Relaxed point defects in ZnAl2GeN4 (I-42m)

Each is one defect in a periodic cell, named by the atoms that it adds and removes. Nearby atoms may have rearranged, and its site needn't be the most stable one. Unless it was free, the lattice is the bulk crystal's, which may come from another functional.

One interstitial Ge atom (Al20Ge11N40Zn10, charge +3, atomic moments summing to 0.8 μB), loosely relaxed in r2SCAN:
81
Lattice="-4.4615 0 8.7258 -8.923 4.4615 0 -6.6923 -6.6923 -4.3629" pbc="T T T"
Zn -15.602 -2.22 -4.349
N -7.918 -5.535 -3.231
N -9.97 -3.406 -3.188
N -12.352 -1.015 -3.121
Al -11.138 -4.474 -2.16
Al -6.847 -4.475 -2.2
Al -13.388 -2.389 -2.205
Al -8.917 -2.229 -2.169
Al -10.966 0.014 -2.241
Zn -13.371 0.008 -1.55
N -12.043 1.338 -1.314
N -14.665 -1.285 -1.226
N -10.093 -5.631 -1.114
N -12.189 -3.29 -1.114
N -7.75 -3.272 -1.111
N -10.084 -1.171 -1.114
N -5.638 -1.162 -1.121
N -7.736 1.18 -1.145
Zn -13.376 -4.465 0.038
Zn -8.932 -4.457 0.041
Ge -11.119 -2.257 -0.005
Ge -6.71 -2.198 -0.008
Zn -8.879 0.007 0.02
Zn -4.453 0.031 0.023
Ge -6.683 2.207 -0.005
Ge -15.641 -2.255 0.059
Ge -11.09 2.288 0.051
Ge -13.082 0.296 0.741
N -7.753 3.242 1.116
N -14.566 -3.283 1.173
N -10.098 -3.249 1.183
N -16.665 -1.174 1.176
N -7.71 -1.185 1.178
N -3.279 -1.166 1.164
N -10.074 1.174 1.159
N -5.633 1.194 1.162
N -5.702 -3.246 1.272
N -12.167 -1.25 1.274
Al -11.144 -4.44 2.218
Al -17.848 -2.23 2.208
Al -8.894 -2.224 2.213
Al -6.682 0.034 2.203
Al -2.234 0.01 2.218
Al -8.911 2.246 2.198
Al -13.417 -2.307 2.272
Al -4.445 -2.094 2.295
Al -15.676 -0.035 2.269
Al -11.008 0.007 2.283
N -9.962 -5.496 3.245
N -16.797 -3.4 3.244
N -14.434 -1.052 3.243
N -12.332 1.031 3.162
N -7.864 1.084 3.222
N -9.967 3.419 3.234
N -12.321 -3.422 3.281
N -7.871 -3.4 3.275
N -9.913 -1.065 3.291
N -5.516 -0.984 3.274
Ge -13.414 -4.469 4.379
Ge -8.927 -4.457 4.363
Zn -15.616 -2.259 4.396
Zn -11.151 -2.224 4.392
Zn -6.675 -2.197 4.385
Ge -13.346 -0.012 4.356
Ge -4.451 0.05 4.413
Ge -8.883 0.059 4.381
Zn -11.141 2.258 4.388
N -12.323 -1.051 5.522
N -7.821 -0.968 5.496
N -14.353 1.083 5.462
N -9.979 1.059 5.514
N -12.321 3.43 5.517
N -9.939 -3.435 5.615
N -5.489 1.088 5.551
Al -8.908 -2.042 6.49
Al -11.158 0.019 6.549
Al -6.659 0.041 6.574
Al -8.937 2.231 6.566
Al -13.353 2.257 6.554
N -5.618 -1.163 7.595
N -7.75 1.194 7.588

One interstitial Ge atom (Al20Ge11N40Zn10, charge +1, atomic moments summing to 0.7 μB), relaxed in r2SCAN:
81
Lattice="-4.4615 0 8.7258 -8.923 4.4615 0 -6.6923 -6.6923 -4.3629" pbc="T T T"
N -7.933 -5.53 -3.235
N -9.97 -3.407 -3.179
Al -10.984 0.024 -2.263
Al -6.844 -4.481 -2.209
Al -13.397 -2.381 -2.216
Al -11.138 -4.469 -2.149
Al -8.917 -2.232 -2.147
Zn -13.385 0.014 -1.49
N -11.988 1.392 -1.5
N -14.725 -1.347 -1.33
N -7.727 1.174 -1.154
N -10.087 -5.627 -1.104
N -12.191 -3.282 -1.114
N -7.741 -3.277 -1.102
N -10.1 -1.17 -1.116
N -5.626 -1.182 -1.118
Zn -13.373 -4.458 0.04
Ge -15.633 -2.247 0.026
Ge -11.142 -2.238 0.027
Ge -6.688 -2.222 0.031
Zn -8.884 0.01 0.019
Zn -4.446 0.021 0.023
Ge -11.185 2.199 0.043
Ge -6.679 2.2 -0.01
Zn -8.934 4.453 0.012
Zn -8.921 -4.456 0.051
Ge -13.031 0.359 0.692
N -7.743 3.234 1.099
N -14.566 -3.273 1.167
N -10.088 -3.26 1.184
N -16.651 -1.179 1.18
N -7.719 -1.171 1.175
N -3.279 -1.132 1.17
N -10.042 1.179 1.154
N -5.627 1.194 1.164
N -5.742 -3.217 1.342
N -12.143 -1.286 1.325
Al -11.144 -4.441 2.222
Al -17.841 -2.223 2.215
Al -8.9 -2.213 2.218
Al -11.062 0.038 2.248
Al -6.674 0.025 2.207
Al -2.234 0.004 2.215
Al -8.916 2.253 2.181
Al -13.405 -2.288 2.261
Al -4.416 -2.148 2.28
Al -15.66 -0.02 2.276
N -16.788 -3.402 3.245
N -7.854 1.101 3.213
N -9.989 3.397 3.245
N -9.965 -5.5 3.251
N -12.331 -3.431 3.282
N -7.886 -3.401 3.29
N -14.426 -1.053 3.263
N -9.927 -1.036 3.273
N -5.493 -0.992 3.269
N -12.29 1.058 3.268
Ge -13.421 -4.471 4.379
Ge -8.937 -4.458 4.379
Zn -15.611 -2.25 4.401
Zn -11.151 -2.217 4.373
Zn -6.665 -2.2 4.391
Ge -13.318 -0.01 4.371
Ge -4.448 0.042 4.416
Ge -8.893 0.079 4.36
Zn -11.151 2.257 4.425
N -12.315 -1.072 5.541
N -7.828 -0.936 5.464
N -14.331 1.075 5.457
N -9.97 1.058 5.534
N -12.327 3.444 5.548
N -9.963 -3.431 5.599
N -16.816 -1.033 5.588
N -5.49 1.087 5.554
Al -8.89 -2.054 6.458
Al -11.146 0.001 6.558
Al -6.661 0.023 6.581
Al -8.93 2.237 6.559
Al -13.374 2.257 6.573
N -5.639 -1.175 7.62
N -7.753 1.197 7.581

N in place of one Zn atom (Al20Ge10N41Zn9, charge +1), loosely relaxed in r2SCAN:
80
Lattice="-4.4615 0 8.7258 -8.923 4.4615 0 -6.6923 -6.6923 -4.3629" pbc="T T T"
N -7.892 -5.446 -3.19
N -9.982 -3.411 -3.217
Al -11.157 -4.468 -2.186
Al -6.7 -4.464 -2.158
Al -13.385 -2.236 -2.159
Al -8.919 -2.239 -2.178
Al -11.122 0.004 -2.142
N -10.104 -5.658 -1.16
N -12.194 -3.283 -1.133
N -7.743 -3.278 -1.129
N -14.566 -1.178 -1.13
N -10.091 -1.195 -1.126
N -5.655 -1.181 -1.132
N -12.206 1.178 -1.139
N -7.738 1.178 -1.147
Zn -8.931 -4.476 -0.021
Ge -15.615 -2.239 -0.008
Ge -11.154 -2.232 0.005
Ge -6.698 -2.231 0.013
Zn -13.383 0.006 0.01
Zn -8.912 0.001 0.012
Zn -4.458 -0.005 0.007
Ge -11.137 2.245 -0.002
Ge -6.694 2.216 0.003
N -14.572 -3.28 1.147
N -3.276 -1.188 1.143
N -10.102 1.187 1.142
N -5.643 1.17 1.147
N -10.109 -3.313 1.167
N -5.656 -3.285 1.158
N -16.688 -1.192 1.162
N -12.198 -1.19 1.151
N -7.749 -1.198 1.163
N -7.677 3.269 1.164
Al -11.283 -4.399 2.1
Al -17.776 -2.362 2.1
Al -13.398 -2.22 2.177
Al -8.943 -2.229 2.184
Al -4.462 -2.235 2.177
Al -15.614 -0.016 2.18
Al -11.153 0.007 2.172
Al -6.701 -0.002 2.18
Al -2.211 -0.007 2.151
Al -8.927 2.256 2.151
N -7.914 -3.452 3.213
N -16.788 -3.431 3.223
N -12.351 -3.409 3.224
N -14.44 -1.05 3.216
N -5.519 -1.058 3.217
N -9.98 -1.049 3.211
N -12.342 1.04 3.212
N -7.885 1.054 3.204
N -9.971 3.417 3.212
N -10.105 -5.658 3.392
N -10.836 -6.38 4.088
Ge -4.459 -0.008 4.343
Zn -11.147 2.207 4.334
Zn -6.713 2.228 4.339
Ge -13.397 -4.467 4.368
Zn -15.601 -2.24 4.357
Zn -11.16 -2.215 4.359
Zn -6.677 -2.219 4.387
Ge -13.381 -0.01 4.36
Ge -8.932 0.004 4.35
Ge -8.821 -4.363 4.512
N -9.985 -3.397 5.533
N -16.775 -1.061 5.537
N -12.336 -1.055 5.51
N -7.893 -1.049 5.495
N -14.432 1.028 5.502
N -9.975 1.045 5.506
N -5.515 1.029 5.498
N -12.347 3.402 5.499
Al -11.156 -0.004 6.546
Al -6.701 -0.013 6.544
Al -13.388 2.216 6.547
Al -8.912 2.21 6.539
Al -8.918 -2.203 6.577
N -5.7 -1.246 7.491
N -7.737 1.177 7.578

N in place of one Zn atom (Al20Ge10N41Zn9, charge +3), loosely relaxed in r2SCAN:
80
Lattice="-4.4615 0 8.7258 -8.923 4.4615 0 -6.6923 -6.6923 -4.3629" pbc="T T T"
N -7.832 -5.545 -3.248
N -9.956 -3.448 -3.217
Al -6.685 -4.451 -2.154
Al -11.186 -4.45 -2.199
Al -8.926 -2.241 -2.181
Al -13.401 -2.147 -2.174
Al -11.114 0.018 -2.155
N -10.134 -5.637 -1.181
N -12.263 -3.271 -1.196
N -7.758 1.153 -1.168
N -7.764 -3.303 -1.146
N -14.576 -1.165 -1.12
N -10.118 -1.213 -1.136
N -5.657 -1.192 -1.132
N -12.106 1.282 -1.144
Ge -6.695 2.211 -0.11
Zn -8.955 -4.473 -0.008
Ge -11.186 -2.257 -0.003
Ge -6.713 -2.253 0.004
Ge -15.625 -2.224 0.024
Zn -13.36 0.031 0.023
Zn -8.932 -0.043 0.001
Zn -4.499 0.008 -0.005
Ge -11.125 2.262 0.094
N -7.989 3.526 0.832
N -12.201 -1.188 1.142
N -5.738 1.245 1.136
N -14.569 -3.27 1.154
N -10.153 -3.343 1.168
N -5.667 -3.298 1.152
N -16.719 -1.194 1.169
N -7.773 -1.223 1.153
N -3.295 -1.153 1.15
N -10.097 1.168 1.15
Al -17.842 -2.322 2.136
Al -11.248 -4.488 2.175
Al -8.97 -2.265 2.183
Al -13.39 -2.218 2.188
Al -4.489 -2.241 2.177
Al -15.641 -0.025 2.189
Al -11.159 -0.021 2.195
Al -6.746 -0.004 2.159
Al -2.246 0.002 2.193
Al -9.001 2.249 2.175
N -7.983 -3.515 3.22
N -16.784 -3.414 3.205
N -12.337 -3.417 3.228
N -9.962 -1.053 3.233
N -14.443 -1.042 3.231
N -5.552 -1.049 3.188
N -12.344 1.049 3.205
N -7.898 1.1 3.171
N -9.972 3.441 3.216
N -10.227 -5.856 3.45
Ge -13.381 -4.469 4.345
Zn -6.726 -2.247 4.337
Ge -4.486 -0.006 4.313
Zn -11.14 2.202 4.33
Zn -6.72 2.249 4.341
Zn -15.592 -2.234 4.361
Zn -11.155 -2.221 4.37
Ge -13.386 0.009 4.362
Ge -8.911 0.017 4.352
Ge -8.944 -4.49 4.467
N -9.973 -3.407 5.542
N -12.353 -1.052 5.505
N -16.77 -1.048 5.535
N -7.828 -1.026 5.523
N -9.967 1.043 5.508
N -5.522 1.044 5.464
N -14.437 1.089 5.519
N -12.343 3.41 5.454
Al -11.147 -0.034 6.522
Al -6.675 0.073 6.537
Al -13.308 2.214 6.494
Al -8.906 2.219 6.526
Al -8.901 -2.193 6.56
N -7.744 1.171 7.592
N -5.317 -0.941 7.801
N -13.231 4.314 8.598

N in place of one Zn atom (Al20Ge10N41Zn9, charge -1), loosely relaxed in r2SCAN:
80
Lattice="-4.4615 0 8.7258 -8.923 4.4615 0 -6.6923 -6.6923 -4.3629" pbc="T T T"
N -7.919 -5.434 -3.241
N -9.995 -3.406 -3.231
Al -6.65 -4.508 -2.255
Al -11.168 -4.465 -2.193
Al -8.919 -2.255 -2.186
Al -13.451 -2.218 -2.244
Al -11.143 -0.009 -2.162
N -10.095 -5.653 -1.168
N -12.209 -3.267 -1.158
N -7.721 -3.304 -1.166
N -7.74 1.163 -1.159
N -14.59 -1.192 -1.121
N -10.095 -1.207 -1.136
N -5.646 -1.186 -1.147
N -12.221 1.148 -1.134
Zn -8.917 -4.473 -0.022
Ge -11.16 -2.253 -0.001
Ge -15.647 -2.233 0.006
Ge -6.692 -2.247 -0.015
Zn -13.395 -0.019 -0.002
Zn -8.921 -0.005 -0.003
Zn -4.438 -0.022 -0.009
Ge -11.128 2.235 -0.032
Ge -6.697 2.192 0.01
N -14.589 -3.283 1.141
N -5.65 -3.288 1.146
N -12.203 -1.199 1.146
N -7.739 -1.199 1.139
N -3.271 -1.207 1.136
N -5.612 1.135 1.131
N -10.113 1.165 1.14
N -10.106 -3.31 1.164
N -16.708 -1.195 1.188
N -7.642 3.138 1.228
Al -2.208 -0.007 2.124
Al -11.199 -4.466 2.19
Al -17.892 -2.261 2.226
Al -13.401 -2.232 2.164
Al -8.924 -2.234 2.178
Al -4.458 -2.237 2.171
Al -15.622 -0.001 2.183
Al -11.158 -0.006 2.169
Al -6.69 -0.01 2.175
Al -8.925 2.223 2.158
N -16.816 -3.429 3.222
N -12.359 -3.403 3.205
N -7.86 -3.398 3.214
N -14.44 -1.055 3.205
N -9.98 -1.056 3.205
N -5.502 -1.054 3.216
N -12.343 1.035 3.211
N -7.887 1.023 3.216
N -9.981 3.412 3.203
N -10.023 -5.477 3.363
Ge -13.419 -4.454 4.333
Zn -6.706 2.234 4.332
Ge -8.881 -4.403 4.418
Zn -15.635 -2.229 4.357
Zn -11.158 -2.234 4.355
Zn -6.674 -2.222 4.384
Ge -13.388 -0.014 4.359
Ge -8.931 -0.012 4.359
Ge -4.455 0.003 4.354
Zn -11.169 2.234 4.354
N -10.69 -6.137 4.583
N -9.955 -3.364 5.516
N -12.34 -1.066 5.502
N -16.778 -1.039 5.516
N -7.885 -1.046 5.502
N -14.425 1.022 5.504
N -9.99 1.039 5.496
N -5.512 1.048 5.498
N -12.347 3.414 5.515
Al -11.161 -0.013 6.538
Al -8.945 2.222 6.53
Al -8.905 -2.222 6.563
Al -6.675 -0.023 6.558
Al -13.407 2.235 6.568
N -5.717 -1.26 7.496
N -7.756 1.183 7.55

N in place of one Zn atom (Al20Ge10N41Zn9, charge -3), loosely relaxed in r2SCAN:
80
Lattice="-4.4615 0 8.7258 -8.923 4.4615 0 -6.6923 -6.6923 -4.3629" pbc="T T T"
N -10.028 -3.384 -3.215
N -8.032 -5.399 -3.044
Al -13.421 -2.254 -2.259
Al -11.154 -4.473 -2.164
Al -6.71 -4.464 -2.211
Al -8.957 -2.245 -2.168
Al -11.206 -0.007 -2.185
N -14.55 -1.193 -1.189
N -10.137 -5.673 -1.097
N -12.214 -3.278 -1.146
N -7.764 -3.258 -1.109
N -10.143 -1.181 -1.141
N -5.646 -1.155 -1.096
N -7.737 1.147 -1.139
N -12.226 1.163 -1.104
Ge -15.564 -2.273 -0.076
Zn -8.95 -4.485 0.049
Ge -11.187 -2.237 0.013
Ge -6.712 -2.224 0.018
Zn -13.431 -0.006 -0.001
Zn -8.94 -0.016 -0.001
Zn -4.428 -0.002 0.035
Ge -11.125 2.229 0.005
Ge -6.7 2.209 0.019
N -14.56 -3.322 1.121
N -16.585 -1.248 1.051
N -12.246 -1.182 1.149
N -5.689 -3.291 1.171
N -10.142 -3.248 1.167
N -7.755 -1.176 1.17
N -3.281 -1.221 1.177
N -10.116 1.143 1.164
N -5.618 1.143 1.162
N -7.68 3.172 1.192
Al -17.724 -2.429 2.036
Al -8.904 2.216 2.142
Al -4.485 -2.253 2.196
Al -13.438 -2.226 2.176
Al -8.947 -2.235 2.2
Al -15.715 -0.021 2.2
Al -11.175 -0.028 2.181
Al -6.685 -0.011 2.201
Al -2.235 -0.001 2.192
Al -11.129 -4.509 2.309
N -9.551 -5.483 2.723
N -16.75 -3.521 3.201
N -12.416 -3.349 3.219
N -9.994 -1.052 3.233
N -5.519 -1.068 3.244
N -14.489 -1.046 3.208
N -12.369 0.999 3.209
N -7.881 1.016 3.233
N -9.968 3.366 3.196
N -7.913 -3.375 3.261
N -10.628 -5.368 3.908
Zn -11.141 2.156 4.312
Ge -13.362 -4.461 4.404
Ge -9.065 -4.484 4.374
Zn -11.17 -2.266 4.387
Zn -15.673 -2.236 4.354
Zn -6.719 -2.241 4.396
Ge -13.427 -0.03 4.369
Ge -8.913 -0.035 4.377
Ge -4.462 -0.028 4.414
Zn -6.657 2.188 4.366
N -12.362 -1.055 5.525
N -16.832 -1.04 5.488
N -14.451 1.016 5.519
N -9.967 1.012 5.512
N -5.498 1.027 5.549
N -12.331 3.283 5.457
N -9.971 -3.31 5.619
N -7.864 -1.032 5.554
Al -8.871 2.163 6.545
Al -8.91 -2.199 6.606
Al -11.161 -0.019 6.555
Al -6.624 -0.025 6.622
Al -13.399 2.207 6.58
N -5.676 -1.28 7.549
N -7.706 1.159 7.607

N in place of one Zn atom (Al20Ge10N41Zn9, charge +2, atomic moments summing to 0.8 μB), loosely relaxed in r2SCAN:
80
Lattice="-4.4615 0 8.7258 -8.923 4.4615 0 -6.6923 -6.6923 -4.3629" pbc="T T T"
N -7.926 -5.449 -3.152
N -9.999 -3.407 -3.213
Al -11.193 -4.443 -2.194
Al -6.718 -4.442 -2.15
Al -13.42 -2.155 -2.193
Al -8.941 -2.234 -2.176
Al -11.127 0.019 -2.158
N -10.155 -5.633 -1.161
N -12.277 -3.267 -1.19
N -7.743 1.14 -1.178
N -7.771 -3.274 -1.126
N -14.58 -1.159 -1.127
N -10.13 -1.204 -1.128
N -5.65 -1.192 -1.134
N -12.106 1.286 -1.14
Ge -6.69 2.209 -0.106
Zn -8.959 -4.47 -0.008
Ge -11.194 -2.258 0
Ge -15.623 -2.223 0.016
Ge -6.712 -2.238 0.009
Zn -13.363 0.032 0.016
Zn -8.928 -0.035 -0.004
Zn -4.488 0.012 -0.003
Ge -11.104 2.281 0.083
N -7.928 3.469 0.811
N -14.566 -3.27 1.15
N -12.205 -1.186 1.146
N -10.093 1.172 1.149
N -5.72 1.232 1.134
N -10.162 -3.343 1.176
N -5.666 -3.291 1.153
N -16.712 -1.195 1.162
N -7.772 -1.212 1.162
N -3.285 -1.153 1.154
Al -17.84 -2.322 2.136
Al -11.242 -4.506 2.199
Al -8.971 -2.264 2.182
Al -13.39 -2.224 2.193
Al -4.48 -2.237 2.176
Al -15.643 -0.023 2.185
Al -11.155 -0.015 2.19
Al -6.734 0.001 2.161
Al -2.247 0.03 2.197
Al -8.984 2.262 2.156
N -7.989 -3.516 3.219
N -16.775 -3.427 3.19
N -12.346 -3.422 3.235
N -9.96 -1.051 3.231
N -5.551 -1.055 3.192
N -14.447 -1.041 3.225
N -12.343 1.045 3.204
N -7.892 1.102 3.168
N -9.967 3.442 3.207
N -10.171 -5.865 3.399
Zn -6.73 -2.256 4.337
Ge -8.902 0.016 4.35
Ge -4.488 -0.013 4.326
Zn -11.133 2.205 4.325
Ge -13.398 -4.454 4.385
Zn -15.613 -2.23 4.359
Zn -11.158 -2.227 4.368
Ge -13.386 0.003 4.359
Zn -6.715 2.242 4.352
Ge -8.973 -4.509 4.451
N -12.335 3.395 5.447
N -9.979 -3.409 5.543
N -12.354 -1.056 5.505
N -16.785 -1.041 5.533
N -7.823 -1.028 5.527
N -9.958 1.037 5.501
N -5.524 1.037 5.478
N -14.438 1.076 5.514
Al -11.142 -0.036 6.518
Al -13.308 2.206 6.495
Al -8.899 2.214 6.526
Al -8.902 -2.199 6.556
Al -6.661 0.06 6.562
N -7.735 1.176 7.598
N -5.3 -0.996 7.755
N -13.19 4.268 8.562

N in place of one Zn atom (Al20Ge10N41Zn9, charge -2, atomic moments summing to 0.7 μB), loosely relaxed in r2SCAN:
80
Lattice="-4.4615 0 8.7258 -8.923 4.4615 0 -6.6923 -6.6923 -4.3629" pbc="T T T"
N -10.019 -3.4 -3.202
N -7.963 -5.439 -3.116
Al -11.165 -4.477 -2.159
Al -6.721 -4.471 -2.187
Al -13.408 -2.252 -2.215
Al -8.944 -2.255 -2.16
Al -11.134 0.003 -2.12
N -14.556 -1.183 -1.164
N -10.133 -5.671 -1.112
N -12.21 -3.278 -1.137
N -7.759 -3.277 -1.104
N -10.1 -1.195 -1.104
N -5.662 -1.149 -1.075
N -12.207 1.176 -1.097
N -7.738 1.165 -1.132
Ge -15.589 -2.255 -0.054
Zn -8.953 -4.495 0.03
Ge -11.17 -2.251 0.017
Ge -6.715 -2.235 0.029
Zn -13.402 -0.005 0.003
Zn -8.914 -0.008 0.028
Ge -6.706 2.227 0.028
Ge -11.11 2.257 0.004
Zn -4.442 0.003 0.052
N -14.581 -3.305 1.124
N -16.626 -1.231 1.108
N -12.229 -1.201 1.149
N -10.144 -3.301 1.173
N -5.672 -3.298 1.168
N -7.764 -1.211 1.191
N -3.275 -1.209 1.176
N -10.112 1.16 1.16
N -5.638 1.152 1.17
N -7.684 3.227 1.183
Al -17.73 -2.459 2.024
Al -8.905 2.241 2.132
Al -11.245 -4.486 2.202
Al -8.958 -2.273 2.21
Al -13.441 -2.229 2.174
Al -4.471 -2.25 2.191
Al -15.656 -0.027 2.195
Al -11.164 -0.031 2.172
Al -6.699 -0.017 2.199
Al -2.223 0.009 2.176
N -10.037 -5.859 2.684
N -16.748 -3.5 3.213
N -12.445 -3.379 3.213
N -14.471 -1.052 3.222
N -9.999 -1.081 3.23
N -5.523 -1.073 3.229
N -12.362 0.988 3.196
N -7.911 1.014 3.207
N -9.966 3.389 3.197
N -7.891 -3.435 3.257
N -10.305 -5.053 3.733
Zn -11.132 2.15 4.282
Zn -6.721 2.207 4.32
Ge -13.385 -4.48 4.405
Zn -11.182 -2.284 4.372
Zn -15.646 -2.243 4.365
Zn -6.682 -2.238 4.401
Ge -13.402 -0.031 4.376
Ge -8.931 -0.037 4.364
Ge -4.476 -0.023 4.399
Ge -8.885 -4.337 4.58
N -12.326 3.269 5.403
N -12.351 -1.069 5.531
N -7.886 -1.056 5.53
N -14.43 1.016 5.527
N -9.973 1.013 5.509
N -5.601 1.033 5.473
N -16.758 -1.042 5.568
N -9.976 -3.294 5.667
Al -8.883 2.167 6.544
Al -8.911 -2.171 6.65
Al -11.165 -0.012 6.563
Al -6.668 -0.032 6.587
Al -13.386 2.234 6.574
N -5.675 -1.244 7.533
N -7.73 1.152 7.603

N in place of one Al atom (Al19Ge10N41Zn10, charge -2), loosely relaxed in r2SCAN:
80
Lattice="-4.4615 0 8.7258 -8.923 4.4615 0 -6.6923 -6.6923 -4.3629" pbc="T T T"
Zn -6.685 -6.569 -4.243
N -8.199 -5.732 -3.432
N -10 -3.398 -3.228
N -5.862 -5.024 -2.539
Al -13.346 -2.148 -2.282
Al -11.153 -4.448 -2.184
Al -8.93 -2.251 -2.159
Al -11.12 0.019 -2.177
N -12.204 -3.253 -1.168
N -14.383 -1.059 -1.181
N -10.151 -5.643 -1.124
N -7.857 -3.187 -1.06
N -10.115 -1.153 -1.129
N -5.657 -1.184 -1.135
N -12.153 1.188 -1.115
N -7.741 1.183 -1.145
Ge -15.621 -2.086 -0.09
Zn -13.389 -4.418 -0.01
Zn -8.927 -4.427 -0.045
Ge -11.158 -2.219 -0.003
Ge -6.758 -2.242 -0.013
Zn -8.922 -0.003 0.025
Zn -4.449 0.008 -0.015
Ge -6.687 2.235 -0.006
Ge -11.132 2.256 0.031
Zn -13.344 0.073 0.058
N -14.588 -3.19 1.076
N -16.686 -1.155 1.14
N -5.645 1.184 1.148
N -7.716 3.276 1.148
N -10.146 -3.271 1.172
N -5.676 -3.263 1.157
N -12.187 -1.165 1.162
N -7.753 -1.157 1.202
N -3.346 -1.244 1.16
N -10.093 1.193 1.193
Al -11.172 -4.455 2.209
Al -17.86 -2.206 2.166
Al -13.379 -2.218 2.168
Al -8.943 -2.237 2.194
Al -4.506 -2.246 2.197
Al -15.629 0.012 2.169
Al -11.144 -0.01 2.219
Al -6.7 0.012 2.198
Al -2.308 -0.001 2.16
Al -8.907 2.264 2.197
N -9.955 -5.493 3.215
N -16.818 -3.4 3.186
N -12.369 -3.415 3.228
N -7.877 -3.41 3.215
N -14.418 -1.027 3.187
N -5.531 -1.044 3.243
N -12.343 1.052 3.224
N -7.889 1.052 3.246
N -9.968 3.472 3.194
N -10.004 -1.104 3.286
Ge -13.455 -4.493 4.346
Zn -15.566 -2.253 4.305
Zn -11.157 2.27 4.336
Ge -8.865 -4.511 4.385
Zn -6.713 -2.236 4.38
Ge -13.375 -0.011 4.367
Ge -8.942 -0.018 4.382
Ge -4.49 0.016 4.383
Zn -11.17 -2.396 4.519
N -16.641 -1.058 5.455
N -12.342 -1.061 5.517
N -7.912 -1.079 5.536
N -14.408 1.059 5.503
N -10.011 1.058 5.478
N -5.54 1.058 5.528
N -12.344 3.426 5.508
N -9.882 -3.616 5.684
Al -11.159 -0.01 6.547
Al -8.961 2.282 6.458
Al -8.928 -2.274 6.624
Al -6.722 0.003 6.574
Al -13.385 2.244 6.554
N -7.835 1.223 7.471
N -5.646 -1.194 7.569

N in place of one Al atom (Al19Ge10N41Zn10, charge -4), loosely relaxed in r2SCAN:
80
Lattice="-4.4615 0 8.7258 -8.923 4.4615 0 -6.6923 -6.6923 -4.3629" pbc="T T T"
Zn -6.676 -6.576 -4.259
N -8.028 -5.626 -3.296
N -9.99 -3.402 -3.265
Al -11.128 -4.451 -2.208
Al -8.954 -2.23 -2.195
Al -13.356 -2.113 -2.181
Al -11.2 0.025 -2.224
N -14.26 -0.642 -1.606
N -12.125 -3.274 -1.188
N -5.668 -1.179 -1.163
N -10.142 -1.121 -1.181
N -7.768 1.18 -1.154
N -12.116 1.304 -1.194
N -10.134 -5.65 -1.145
N -7.929 -3.145 -1.05
N -14.315 -1.739 -0.577
Ge -6.75 -2.258 -0.054
Zn -13.348 0.122 -0.068
Zn -8.905 -4.456 -0.044
Zn -13.407 -4.351 -0.024
Ge -11.142 -2.202 -0.021
Zn -8.949 -0.008 0.003
Zn -4.486 -0.032 0.003
Ge -6.742 2.233 0.028
Ge -11.122 2.305 -0.019
Ge -15.771 -2.393 0.134
N -5.665 -3.264 1.115
N -3.321 -1.209 1.147
N -12.157 -1.144 1.135
N -10.092 1.242 1.136
N -5.654 1.19 1.147
N -10.124 -3.255 1.159
N -16.765 -1.218 1.194
N -7.732 -1.132 1.161
N -7.734 3.309 1.169
N -14.673 -3.432 1.277
Al -13.429 -2.233 2.055
Al -15.63 -0.015 2.102
Al -11.148 0.039 2.149
Al -11.162 -4.425 2.187
Al -17.922 -2.228 2.231
Al -8.92 -2.21 2.167
Al -4.505 -2.236 2.156
Al -6.709 0.028 2.189
Al -2.264 0.008 2.169
Al -8.928 2.291 2.204
N -7.838 -3.411 3.123
N -14.434 -1.049 3.127
N -9.995 -5.475 3.223
N -16.867 -3.449 3.217
N -12.392 -3.405 3.169
N -9.963 -0.977 3.166
N -5.523 -1.03 3.211
N -12.378 1.043 3.186
N -7.88 1.096 3.225
N -10.097 3.348 3.233
Zn -15.592 -2.254 4.266
Zn -11.185 -2.253 4.329
Zn -6.743 -2.228 4.331
Ge -13.426 -0.018 4.313
Ge -13.376 -4.491 4.373
Ge -8.919 -4.41 4.362
Ge -8.928 0.014 4.355
Ge -4.486 0.023 4.364
Zn -11.239 2.187 4.375
N -9.789 -3.148 5.258
N -16.684 -1.05 5.357
N -12.381 -1.044 5.467
N -7.836 -0.975 5.497
N -10.036 1.01 5.504
N -14.44 1.063 5.464
N -5.516 1.091 5.497
N -12.376 3.415 5.511
Al -8.93 -2.217 6.505
Al -11.203 -0.039 6.534
Al -13.416 2.232 6.536
Al -6.68 0.043 6.552
Al -8.999 2.132 6.612
N -5.598 -1.129 7.563
N -7.787 1.141 7.591
